Relaxed structures: Fd-3m MgIn2S4(100) on Cmc21 SrBi2Ta2O9(100)

1 cell of MgIn2S4(100) on 2 of SrBi2Ta2O9(100), with [01-1] along [01-1]; the film is strained by +2.8% and +2.5% in the plane and −3.6% along its normal. The learned potential PET-MAD placed the film on the substrate, for up to three pairs of terminations. DFT then relaxed up to 6 Å on each side of the interface, with the rest of the substrate held and the rest of the film rigid, and the same atoms of each slab alone.

The strained slab of Fd-3m MgIn2S4(100) alone (14 In, 7 Mg and 28 S atoms), relaxed in r2SCAN+rVV10:
49
Lattice="5.518 5.5331 0 -5.518 5.5331 0 0 0 32" pbc="T T F"
S 2.26 6.687 6.506
S -2.246 6.241 6.883
In 0.073 6.449 7.244
Mg 3.318 7.281 8.54
S 2.864 3.68 9.341
In -2.803 6.599 9.301
S -0.036 0.855 9.447
S -3.113 3.822 9.551
S -0.077 6.641 9.769
In -0.201 9.29 9.842
Mg 1.46 4.999 10.883
S -2.944 6.455 11.969
In -0.039 1.058 12.088
S -0.192 3.659 12.115
In -2.84 3.806 12.105
S 2.834 6.641 12.12
S 0.035 9.474 12.312
Mg -1.464 7.897 13.41
S -0.18 1.089 14.689
S -2.753 3.63 14.689
In -0.088 3.743 14.706
S 2.577 3.857 14.724
S 0.007 6.396 14.723
In 2.672 6.511 14.706
Mg -4.223 5.131 16.005
In 2.675 3.747 17.301
S 0.026 3.843 17.281
S 2.564 6.419 17.283
In -0.086 6.51 17.301
S -2.733 6.613 17.319
S -0.196 9.181 17.317
Mg -1.464 2.364 18.598
S 0.115 0.852 19.672
S 2.801 3.574 19.887
In -2.762 6.462 19.91
S -0.166 6.622 19.887
In -0.018 9.275 19.891
S -2.891 3.847 20.038
Mg 1.156 4.955 21.112
In -0.071 1.104 22.132
S 2.807 6.505 22.212
S -0.012 9.568 22.437
S -2.969 6.457 22.549
S -0.137 3.547 22.681
In -2.756 3.699 22.698
Mg -2.132 8.676 23.397
In 2.591 6.348 24.719
S 2.375 8.67 25.113
S 2.852 4.161 25.475
